Relaxed structures from a DFT study of Mn on Ru's site at the basal ⟨a⟩ edge dislocation in Ru (P63/mmc)

They can include metastable forms and reference structures, such as a clean host or a free molecule. Learned potentials proposed many of the starting structures, and made any amorphous part.

The defect in the dipole's cell (MnRu743, net moment 0.9 μB), relaxed in PBEsol with the first 496 atoms held:
744
Lattice="41.8698 0 0 0.0729 25.5336 2.3305 0 0 9.3219" pbc="T T T"
Ru 9.901 5.577 0.554
Ru 4.471 1.298 0.74
Ru 15.733 1.311 0.733
Ru 7.262 1.406 0.698
Ru 10.095 1.443 0.69
Ru 12.938 1.419 0.696
Ru 4.173 5.471 0.749
Ru 16.022 5.474 0.738
Ru 7.103 5.578 0.681
Ru 13.245 5.621 0.669
Ru 35.215 0.752 0.82
Ru 37.989 0.869 0.803
Ru 21.319 1.009 0.784
Ru 40.768 1.008 0.784
Ru 1.676 1.15 0.764
Ru 18.534 1.159 0.763
Ru 29.698 4.915 0.788
Ru 32.416 4.92 0.789
Ru 26.981 4.971 0.786
Ru 35.134 4.976 0.785
Ru 24.264 5.072 0.781
Ru 37.849 5.077 0.781
Ru 21.541 5.201 0.775
Ru 40.57 5.202 0.775
Ru 1.43 5.335 0.768
Ru 18.815 5.339 0.767
Ru 8.628 3.496 1.405
Ru 11.547 3.532 1.365
Ru 0.19 3.17 1.537
Ru 20.036 3.173 1.536
Ru 2.963 3.311 1.514
Ru 17.249 3.324 1.504
Ru 5.788 3.47 1.456
Ru 14.428 3.473 1.461
Ru 31.063 7.032 1.546
Ru 25.691 7.139 1.548
Ru 33.751 7.065 1.547
Ru 36.436 7.144 1.549
Ru 38.963 11.541 1.546
Ru 28.304 2.821 1.577
Ru 31.051 2.791 1.58
Ru 33.801 2.825 1.576
Ru 25.554 2.906 1.566
Ru 36.548 2.911 1.566
Ru 22.799 3.031 1.552
Ru 39.3 3.033 1.553
Ru 23.013 7.254 1.551
Ru 39.115 7.257 1.551
Ru 20.35 7.39 1.56
Ru 41.782 7.389 1.557
Ru 2.553 7.53 1.575
Ru 17.712 7.539 1.58
Ru 5.15 7.698 1.622
Ru 15.136 7.723 1.636
Ru 41.578 11.687 1.561
Ru 2.316 11.837 1.58
Ru 17.971 11.848 1.583
Ru 4.92 11.984 1.602
Ru 15.368 11.998 1.605
Ru 7.533 12.089 1.621
Ru 10.146 12.115 1.636
Ru 12.755 12.094 1.623
Ru 41.43 16 1.55
Ru 2.19 16.139 1.56
Ru 4.835 16.262 1.568
Ru 7.493 16.35 1.574
Ru 15.468 16.273 1.569
Ru 10.153 16.38 1.577
Ru 12.812 16.356 1.575
Ru 7.663 7.888 1.708
Ru 12.62 7.874 1.74
Ru 10.159 7.818 1.769
Ru 11.422 5.6 2.842
Ru 8.68 5.588 2.918
Ru 8.665 1.425 3.028
Ru 11.523 1.447 3.008
Ru 14.332 1.374 3.049
Ru 5.598 5.536 3.048
Ru 36.601 0.806 3.144
Ru 39.378 0.937 3.123
Ru 0.287 1.079 3.105
Ru 19.927 1.083 3.104
Ru 3.072 1.224 3.084
Ru 17.135 1.235 3.081
Ru 5.876 1.366 3.051
Ru 28.34 4.937 3.118
Ru 31.057 4.91 3.119
Ru 33.775 4.941 3.117
Ru 25.622 5.018 3.114
Ru 36.492 5.023 3.114
Ru 22.904 5.135 3.109
Ru 39.209 5.138 3.109
Ru 0.062 5.268 3.103
Ru 20.179 5.269 3.102
Ru 2.804 5.402 3.094
Ru 17.424 5.408 3.087
Ru 14.637 5.551 3.055
Ru 36.386 9.271 3.089
Ru 39.031 9.393 3.096
Ru 20.483 9.535 3.108
Ru 41.662 9.532 3.106
Ru 2.405 9.682 3.123
Ru 17.877 9.694 3.126
Ru 38.906 13.695 3.076
Ru 41.514 13.845 3.095
Ru 2.259 13.991 3.11
Ru 18.035 14.002 3.112
Ru 4.883 14.128 3.126
Ru 15.413 14.139 3.127
Ru 7.516 14.218 3.138
Ru 12.781 14.225 3.141
Ru 10.149 14.255 3.145
Ru 41.309 18.143 3.099
Ru 2.106 18.274 3.105
Ru 4.784 18.389 3.108
Ru 15.529 18.399 3.109
Ru 7.47 18.469 3.11
Ru 10.157 18.503 3.111
Ru 12.845 18.476 3.11
Ru 38.25 22.219 3.148
Ru 41.029 22.362 3.119
Ru 1.918 22.499 3.104
Ru 18.419 22.509 3.104
Ru 4.67 22.621 3.091
Ru 15.664 22.633 3.09
Ru 7.418 22.709 3.08
Ru 10.166 22.745 3.076
Ru 12.916 22.717 3.08
Ru 4.992 9.849 3.151
Ru 15.295 9.866 3.158
Ru 7.577 9.971 3.202
Ru 10.145 9.992 3.228
Ru 12.716 9.982 3.209
Ru 10.095 3.496 3.707
Ru 12.965 3.523 3.729
Ru 4.374 3.387 3.818
Ru 15.847 3.402 3.819
Ru 7.219 3.535 3.766
Ru 6.004 24.78 3.836
Ru 14.339 24.794 3.835
Ru 8.776 24.852 3.818
Ru 11.563 24.857 3.816
Ru 29.679 2.797 3.911
Ru 32.426 2.8 3.909
Ru 26.929 2.857 3.902
Ru 35.174 2.863 3.902
Ru 24.178 2.965 3.89
Ru 37.924 2.969 3.89
Ru 21.42 3.101 3.875
Ru 40.679 3.101 3.876
Ru 1.574 3.241 3.858
Ru 18.645 3.248 3.851
Ru 32.407 7.041 3.877
Ru 35.094 7.098 3.878
Ru 24.351 7.192 3.88
Ru 37.776 7.198 3.88
Ru 21.679 7.32 3.885
Ru 40.451 7.322 3.884
Ru 1.236 7.458 3.894
Ru 19.028 7.463 3.896
Ru 3.858 7.61 3.922
Ru 16.419 7.627 3.931
Ru 37.652 11.47 3.869
Ru 40.271 11.614 3.884
Ru 1.012 11.762 3.901
Ru 19.273 11.769 3.903
Ru 3.618 11.914 3.922
Ru 16.671 11.926 3.925
Ru 6.225 12.043 3.942
Ru 14.065 12.057 3.946
Ru 40.121 15.926 3.873
Ru 0.873 16.07 3.886
Ru 3.511 16.205 3.895
Ru 16.792 16.215 3.895
Ru 6.163 16.311 3.901
Ru 14.141 16.321 3.902
Ru 8.823 16.374 3.906
Ru 11.482 16.376 3.906
Ru 39.795 20.197 3.889
Ru 0.649 20.329 3.881
Ru 3.369 20.455 3.876
Ru 16.955 20.466 3.876
Ru 6.086 20.557 3.871
Ru 8.803 20.618 3.868
Ru 11.521 20.618 3.868
Ru 14.239 20.567 3.871
Ru 39.541 24.381 3.892
Ru 0.451 24.524 3.873
Ru 19.899 24.53 3.872
Ru 3.228 24.663 3.855
Ru 17.116 24.674 3.852
Ru 6.408 7.809 3.983
Ru 13.884 7.835 4.021
Ru 8.841 12.116 3.961
Ru 11.449 12.112 3.962
Ru 8.9 7.882 4.086
Ru 11.399 7.853 4.086
Ru 10.269 5.571 5.209
Ru 13.051 5.58 5.301
Ru 21.319 1.009 5.445
Ru 40.768 1.008 5.445
Ru 1.677 1.151 5.426
Ru 18.533 1.158 5.423
Ru 4.471 1.296 5.399
Ru 15.732 1.314 5.398
Ru 7.263 1.408 5.362
Ru 10.099 1.441 5.35
Ru 12.938 1.415 5.354
Ru 29.699 4.918 5.45
Ru 32.417 4.917 5.449
Ru 26.981 4.971 5.446
Ru 35.133 4.976 5.447
Ru 24.264 5.072 5.442
Ru 37.85 5.078 5.442
Ru 21.542 5.2 5.436
Ru 40.57 5.203 5.437
Ru 1.424 5.335 5.429
Ru 18.805 5.34 5.428
Ru 4.2 5.466 5.408
Ru 16.055 5.485 5.403
Ru 6.974 5.611 5.356
Ru 37.711 9.328 5.423
Ru 40.349 9.462 5.431
Ru 1.101 9.605 5.444
Ru 19.177 9.613 5.447
Ru 40.21 13.77 5.416
Ru 0.951 13.918 5.433
Ru 3.57 14.062 5.449
Ru 39.986 18.074 5.423
Ru 0.77 18.21 5.434
Ru 3.444 18.335 5.437
Ru 16.87 18.346 5.438
Ru 6.126 18.435 5.439
Ru 14.188 18.442 5.44
Ru 8.813 18.493 5.441
Ru 11.502 18.498 5.441
Ru 0.54 22.431 5.442
Ru 3.295 22.563 5.428
Ru 17.041 22.574 5.428
Ru 6.044 22.671 5.416
Ru 8.793 22.734 5.408
Ru 11.54 22.739 5.406
Ru 14.29 22.681 5.415
Ru 35.215 0.753 5.481
Ru 37.99 0.869 5.463
Ru 3.703 9.761 5.466
Ru 16.585 9.782 5.469
Ru 6.28 9.925 5.505
Ru 14.003 9.938 5.516
Ru 16.725 14.076 5.45
Ru 6.198 14.183 5.463
Ru 8.833 14.246 5.474
Ru 14.098 14.19 5.466
Ru 11.465 14.251 5.474
Ru 39.644 22.291 5.46
Ru 8.864 9.995 5.552
Ru 11.425 9.997 5.553
Ru 8.654 3.524 6.037
Ru 5.778 3.46 6.131
Ru 11.563 3.492 6.06
Ru 14.411 3.491 6.104
Ru 10.173 24.868 6.145
Ru 28.303 2.821 6.237
Ru 31.052 2.791 6.241
Ru 33.8 2.825 6.238
Ru 25.555 2.905 6.227
Ru 36.549 2.911 6.227
Ru 22.8 3.03 6.213
Ru 39.301 3.033 6.214
Ru 0.189 3.17 6.199
Ru 20.034 3.174 6.195
Ru 2.968 3.313 6.171
Ru 17.253 3.323 6.17
Ru 31.063 7.032 6.207
Ru 25.691 7.139 6.209
Ru 33.75 7.065 6.208
Ru 36.436 7.144 6.209
Ru 23.013 7.254 6.212
Ru 39.115 7.258 6.212
Ru 20.35 7.39 6.219
Ru 41.782 7.389 6.219
Ru 2.556 7.528 6.234
Ru 17.717 7.541 6.242
Ru 38.963 11.541 6.207
Ru 41.578 11.687 6.222
Ru 2.316 11.837 6.241
Ru 17.971 11.849 6.244
Ru 41.43 15.999 6.211
Ru 2.19 16.139 6.221
Ru 4.835 16.262 6.229
Ru 7.493 16.349 6.235
Ru 15.468 16.273 6.23
Ru 10.152 16.38 6.238
Ru 12.812 16.356 6.235
Ru 41.158 20.264 6.215
Ru 2.01 20.394 6.209
Ru 18.316 20.404 6.209
Ru 4.727 20.509 6.204
Ru 15.597 20.52 6.204
Ru 7.445 20.594 6.2
Ru 10.162 20.626 6.198
Ru 12.879 20.6 6.2
Ru 38.146 24.308 6.234
Ru 40.931 24.453 6.213
Ru 1.84 24.595 6.194
Ru 18.507 24.604 6.193
Ru 4.617 24.726 6.174
Ru 15.727 24.736 6.174
Ru 7.388 24.823 6.159
Ru 12.949 24.831 6.153
Ru 5.148 7.696 6.282
Ru 15.139 7.734 6.302
Ru 4.92 11.984 6.263
Ru 15.369 11.998 6.266
Ru 7.533 12.088 6.28
Ru 10.145 12.115 6.297
Ru 12.755 12.094 6.286
Ru 10.139 7.82 6.431
Ru 7.669 7.877 6.381
Ru 12.633 7.89 6.387
Ru 8.727 5.606 7.514
Ru 11.46 5.591 7.553
Ru 3.073 1.223 7.745
Ru 17.135 1.237 7.741
Ru 5.872 1.363 7.715
Ru 8.673 1.441 7.674
Ru 11.529 1.432 7.689
Ru 14.325 1.382 7.705
Ru 5.578 5.539 7.727
Ru 14.614 5.551 7.693
Ru 38.906 13.695 7.737
Ru 7.418 22.709 7.742
Ru 10.167 22.744 7.737
Ru 12.915 22.716 7.74
Ru 36.601 0.808 7.803
Ru 39.378 0.937 7.785
Ru 0.286 1.079 7.766
Ru 19.926 1.083 7.765
Ru 28.34 4.937 7.779
Ru 31.057 4.91 7.78
Ru 33.775 4.941 7.779
Ru 25.622 5.018 7.775
Ru 36.492 5.023 7.775
Ru 22.904 5.135 7.77
Ru 39.209 5.138 7.77
Ru 0.06 5.268 7.764
Ru 20.178 5.269 7.763
Ru 2.807 5.401 7.752
Ru 17.427 5.41 7.752
Ru 36.386 9.271 7.75
Ru 39.031 9.393 7.757
Ru 20.483 9.535 7.768
Ru 41.662 9.532 7.768
Ru 2.405 9.682 7.783
Ru 17.878 9.694 7.788
Ru 4.992 9.846 7.812
Ru 15.296 9.871 7.82
Ru 41.515 13.844 7.756
Ru 2.259 13.991 7.771
Ru 18.035 14.002 7.772
Ru 4.883 14.127 7.786
Ru 15.413 14.14 7.789
Ru 7.516 14.219 7.8
Ru 12.781 14.225 7.801
Ru 10.149 14.255 7.806
Ru 41.309 18.143 7.761
Ru 2.105 18.275 7.767
Ru 4.785 18.389 7.769
Ru 15.53 18.399 7.77
Ru 7.469 18.47 7.771
Ru 10.158 18.503 7.772
Ru 12.845 18.476 7.771
Ru 38.255 22.221 7.804
Ru 41.028 22.362 7.781
Ru 1.919 22.499 7.765
Ru 18.419 22.508 7.765
Ru 4.671 22.622 7.751
Ru 15.664 22.633 7.752
Ru 7.572 9.978 7.861
Ru 10.147 9.992 7.889
Ru 12.711 9.979 7.872
Ru 7.233 3.523 8.403
Ru 10.09 3.501 8.373
Ru 12.978 3.547 8.415
Ru 21.419 3.101 8.536
Ru 40.678 3.101 8.538
Ru 1.576 3.241 8.517
Ru 18.647 3.249 8.515
Ru 4.365 3.387 8.488
Ru 15.836 3.402 8.469
Ru 32.407 7.04 8.538
Ru 35.094 7.1 8.539
Ru 24.351 7.193 8.541
Ru 37.776 7.197 8.541
Ru 21.679 7.32 8.545
Ru 40.451 7.322 8.545
Ru 37.652 11.469 8.53
Ru 40.271 11.614 8.545
Ru 40.12 15.926 8.534
Ru 0.873 16.071 8.547
Ru 39.789 20.197 8.549
Ru 0.649 20.33 8.542
Ru 3.37 20.455 8.537
Ru 16.956 20.466 8.537
Ru 6.086 20.557 8.532
Ru 8.803 20.615 8.529
Ru 11.521 20.622 8.529
Ru 14.238 20.566 8.532
Ru 0.45 24.524 8.534
Ru 19.899 24.531 8.533
Ru 3.229 24.663 8.515
Ru 17.116 24.675 8.513
Ru 6.003 24.781 8.498
Ru 8.778 24.85 8.479
Ru 14.338 24.793 8.495
Ru 11.565 24.858 8.479
Ru 29.678 2.797 8.571
Ru 32.425 2.8 8.572
Ru 26.929 2.857 8.563
Ru 35.175 2.863 8.563
Ru 24.178 2.964 8.551
Ru 37.923 2.969 8.551
Ru 1.237 7.458 8.554
Ru 19.03 7.463 8.559
Ru 3.858 7.607 8.583
Ru 16.42 7.631 8.595
Ru 1.012 11.762 8.562
Ru 19.273 11.769 8.564
Ru 3.618 11.912 8.583
Ru 16.671 11.928 8.587
Ru 6.224 12.047 8.604
Ru 8.841 12.112 8.62
Ru 11.449 12.118 8.625
Ru 14.064 12.053 8.607
Ru 3.511 16.204 8.556
Ru 16.792 16.216 8.557
Ru 6.163 16.312 8.562
Ru 14.141 16.32 8.564
Ru 8.823 16.373 8.567
Ru 11.483 16.377 8.567
Ru 39.541 24.382 8.554
Ru 6.411 7.811 8.66
Ru 13.888 7.837 8.66
Ru 8.905 7.877 8.739
Ru 11.405 7.865 8.753
Ru 37.71 9.328 10.084
Ru 40.349 9.461 10.092
Ru 1.102 9.605 10.105
Ru 19.177 9.613 10.107
Ru 3.701 9.763 10.126
Ru 16.581 9.779 10.133
Ru 40.21 13.77 10.077
Ru 0.951 13.918 10.094
Ru 3.57 14.063 10.11
Ru 16.725 14.075 10.112
Ru 6.198 14.181 10.124
Ru 8.833 14.248 10.134
Ru 11.465 14.249 10.136
Ru 14.098 14.192 10.126
Ru 39.985 18.074 10.086
Ru 0.77 18.21 10.094
Ru 3.444 18.335 10.098
Ru 16.87 18.346 10.099
Ru 6.126 18.434 10.101
Ru 14.188 18.444 10.101
Ru 8.813 18.495 10.102
Ru 11.502 18.497 10.102
Ru 39.642 22.291 10.123
Ru 0.54 22.431 10.102
Ru 3.295 22.563 10.089
Ru 17.041 22.575 10.089
Ru 6.044 22.671 10.077
Ru 8.793 22.735 10.068
Ru 11.541 22.739 10.069
Ru 14.289 22.68 10.076
Ru 6.283 9.923 10.167
Ru 14.004 9.938 10.177
Ru 8.863 10.001 10.21
Ru 11.424 9.991 10.218
Ru 4.617 24.724 10.837
Ru 15.725 24.739 10.833
Ru 7.392 24.823 10.816
Ru 12.953 24.833 10.817
Ru 10.167 24.869 10.807
Ru 41.159 20.264 10.876
Ru 2.01 20.394 10.87
Ru 18.316 20.404 10.87
Ru 4.728 20.509 10.865
Ru 15.597 20.52 10.865
Ru 7.445 20.593 10.861
Ru 10.162 20.626 10.859
Ru 12.88 20.6 10.861
Ru 38.145 24.309 10.896
Ru 40.932 24.453 10.874
Ru 1.84 24.595 10.855
Ru 18.506 24.604 10.854
Ru 26.88 0.745 0.821
Ru 29.653 0.676 0.838
Ru 32.439 0.681 0.837
Ru 24.103 0.864 0.803
Ru 31.075 15.54 1.434
Ru 28.375 7.061 1.547
Ru 28.439 11.313 1.52
Ru 31.072 11.281 1.514
Ru 33.706 11.316 1.52
Ru 25.809 11.402 1.532
Ru 36.338 11.406 1.532
Ru 23.187 11.541 1.548
Ru 28.514 15.571 1.476
Ru 33.647 15.556 1.461
Ru 25.934 15.681 1.509
Ru 36.227 15.688 1.507
Ru 23.352 15.85 1.537
Ru 38.815 15.851 1.535
Ru 20.576 11.692 1.563
Ru 20.742 16.005 1.552
Ru 18.114 16.15 1.562
Ru 31.025 17.706 2.888
Ru 33.531 17.661 2.939
Ru 28.467 13.443 3.039
Ru 31.075 13.415 3.024
Ru 33.687 13.446 3.04
Mn 28.596 17.588 2.954
Ru 26.151 17.84 3.023
Ru 36.061 17.839 3.035
Ru 25.492 0.8 3.142
Ru 22.712 0.935 3.124
Ru 28.408 9.184 3.083
Ru 31.068 9.155 3.08
Ru 33.728 9.185 3.084
Ru 25.752 9.267 3.088
Ru 23.11 9.39 3.097
Ru 25.856 13.543 3.056
Ru 36.3 13.55 3.056
Ru 23.254 13.695 3.078
Ru 20.648 13.85 3.096
Ru 23.523 18.002 3.079
Ru 38.662 18.003 3.085
Ru 20.881 18.15 3.101
Ru 18.209 18.285 3.107
Ru 23.964 22.217 3.145
Ru 21.186 22.365 3.122
Ru 28.27 0.704 3.162
Ru 31.043 0.663 3.17
Ru 33.829 0.709 3.158
Ru 26.809 22.042 3.21
Ru 35.439 22.073 3.185
Ru 29.638 22.027 3.252
Ru 32.563 22.007 3.279
Ru 29.757 11.283 3.847
Ru 32.389 11.289 3.846
Ru 29.79 15.54 3.77
Ru 32.351 15.539 3.769
Ru 27.23 15.605 3.806
Ru 34.936 15.611 3.814
Ru 29.718 7.037 3.877
Ru 27.032 7.095 3.877
Ru 27.123 11.347 3.855
Ru 35.023 11.35 3.856
Ru 24.496 11.464 3.87
Ru 21.881 11.615 3.885
Ru 24.65 15.766 3.854
Ru 37.516 15.773 3.852
Ru 22.052 15.93 3.874
Ru 19.431 16.079 3.887
Ru 25.163 20.053 3.912
Ru 37.019 20.065 3.909
Ru 22.416 20.198 3.89
Ru 19.679 20.337 3.882
Ru 25.487 24.223 3.917
Ru 36.746 24.237 3.919
Ru 22.684 24.381 3.894
Ru 28.142 19.882 3.963
Ru 34.246 19.92 3.96
Ru 28.279 24.117 3.961
Ru 31.111 24.086 3.963
Ru 33.953 24.123 3.954
Ru 30.939 19.958 4.099
Ru 32.31 17.65 5.235
Ru 29.804 17.691 5.202
Ru 27.344 17.689 5.308
Ru 34.805 17.725 5.336
Ru 27.08 9.216 5.417
Ru 29.738 9.16 5.413
Ru 32.398 9.16 5.413
Ru 35.057 9.223 5.417
Ru 24.429 9.325 5.423
Ru 21.795 9.462 5.432
Ru 29.771 13.419 5.361
Ru 32.378 13.418 5.36
Ru 27.158 13.476 5.378
Ru 34.995 13.492 5.377
Ru 24.554 13.615 5.397
Ru 37.603 13.619 5.396
Ru 21.951 13.772 5.417
Ru 19.343 13.926 5.435
Ru 24.811 17.917 5.399
Ru 37.359 17.922 5.396
Ru 22.198 18.076 5.425
Ru 19.545 18.219 5.434
Ru 19.799 22.438 5.442
Ru 26.88 0.743 5.48
Ru 29.655 0.677 5.498
Ru 32.441 0.68 5.498
Ru 24.103 0.864 5.464
Ru 33.999 21.997 5.549
Ru 25.372 22.135 5.494
Ru 36.844 22.145 5.499
Ru 22.573 22.292 5.464
Ru 28.249 21.987 5.567
Ru 31.118 22.035 5.605
Ru 31.073 15.541 6.094
Ru 28.508 15.553 6.116
Ru 33.641 15.563 6.117
Ru 28.375 7.061 6.208
Ru 28.44 11.313 6.18
Ru 31.072 11.278 6.175
Ru 33.706 11.316 6.18
Ru 25.808 11.402 6.194
Ru 36.338 11.405 6.193
Ru 23.187 11.54 6.208
Ru 20.576 11.692 6.224
Ru 25.929 15.674 6.171
Ru 36.227 15.685 6.168
Ru 23.35 15.848 6.196
Ru 38.815 15.851 6.194
Ru 20.741 16.005 6.213
Ru 18.113 16.15 6.222
Ru 23.794 20.132 6.228
Ru 38.414 20.13 6.224
Ru 21.041 20.27 6.216
Ru 24.083 24.303 6.234
Ru 21.291 24.456 6.213
Ru 26.576 19.98 6.256
Ru 35.622 19.997 6.269
Ru 29.688 24.08 6.305
Ru 32.55 24.106 6.287
Ru 26.891 24.158 6.264
Ru 35.341 24.167 6.266
Ru 32.539 19.946 6.392
Ru 29.803 19.927 6.482
Ru 33.552 17.645 7.611
Ru 28.608 17.66 7.581
Ru 31.055 17.712 7.556
Ru 28.408 9.181 7.745
Ru 31.068 9.155 7.742
Ru 33.728 9.185 7.744
Ru 28.465 13.443 7.701
Ru 31.075 13.418 7.686
Ru 33.688 13.445 7.699
Ru 25.855 13.544 7.72
Ru 36.301 13.55 7.716
Ru 23.254 13.693 7.739
Ru 26.098 17.821 7.695
Ru 36.067 17.836 7.697
Ru 23.517 18.003 7.743
Ru 38.666 18.001 7.743
Ru 28.265 0.702 7.82
Ru 31.05 0.665 7.831
Ru 33.824 0.71 7.823
Ru 25.493 0.799 7.805
Ru 22.711 0.936 7.785
Ru 25.752 9.267 7.75
Ru 23.11 9.391 7.758
Ru 20.648 13.849 7.757
Ru 20.875 18.149 7.76
Ru 18.209 18.284 7.768
Ru 26.788 22.062 7.848
Ru 23.967 22.217 7.811
Ru 21.182 22.366 7.781
Ru 29.665 21.998 7.946
Ru 32.591 22.036 7.91
Ru 35.432 22.063 7.86
Ru 29.797 15.542 8.429
Ru 32.357 15.531 8.434
Ru 29.718 7.04 8.538
Ru 27.032 7.093 8.539
Ru 27.123 11.345 8.517
Ru 29.757 11.288 8.506
Ru 32.388 11.286 8.507
Ru 35.023 11.353 8.516
Ru 24.497 11.467 8.531
Ru 21.881 11.615 8.547
Ru 27.222 15.604 8.478
Ru 34.936 15.611 8.475
Ru 24.647 15.765 8.515
Ru 37.519 15.77 8.515
Ru 22.049 15.929 8.536
Ru 19.43 16.078 8.549
Ru 19.679 20.338 8.543
Ru 27.964 19.91 8.637
Ru 34.121 19.954 8.632
Ru 25.193 20.064 8.573
Ru 37.046 20.061 8.569
Ru 22.406 20.2 8.551
Ru 28.28 24.115 8.618
Ru 31.12 24.086 8.626
Ru 33.955 24.126 8.619
Ru 25.485 24.228 8.58
Ru 36.747 24.235 8.577
Ru 22.684 24.381 8.554
Ru 31.327 19.956 8.754
Ru 29.816 17.654 9.903
Ru 32.311 17.66 9.901
Ru 29.772 13.414 10.021
Ru 32.38 13.422 10.022
Ru 27.16 13.486 10.042
Ru 34.997 13.487 10.038
Ru 27.36 17.714 10.021
Ru 34.805 17.723 9.985
Ru 27.079 9.218 10.078
Ru 29.738 9.159 10.074
Ru 32.398 9.162 10.074
Ru 35.058 9.221 10.078
Ru 24.429 9.323 10.084
Ru 21.794 9.462 10.093
Ru 24.555 13.615 10.059
Ru 37.603 13.62 10.058
Ru 21.952 13.773 10.079
Ru 19.343 13.927 10.096
Ru 24.815 17.915 10.055
Ru 37.36 17.925 10.057
Ru 22.198 18.078 10.085
Ru 19.545 18.218 10.096
Ru 22.57 22.292 10.123
Ru 19.799 22.438 10.104
Ru 28.237 21.988 10.217
Ru 33.982 22.006 10.235
Ru 25.378 22.139 10.164
Ru 36.852 22.146 10.152
Ru 31.114 22.022 10.266
Ru 26.601 19.995 10.935
Ru 35.64 19.994 10.911
Ru 23.791 20.13 10.886
Ru 38.411 20.131 10.888
Ru 21.043 20.27 10.877
Ru 29.686 24.101 10.949
Ru 26.893 24.154 10.931
Ru 35.344 24.169 10.925
Ru 24.082 24.304 10.896
Ru 21.291 24.456 10.874
Ru 32.539 24.087 10.963
Ru 29.741 19.924 11.08
Ru 32.484 19.927 11.124
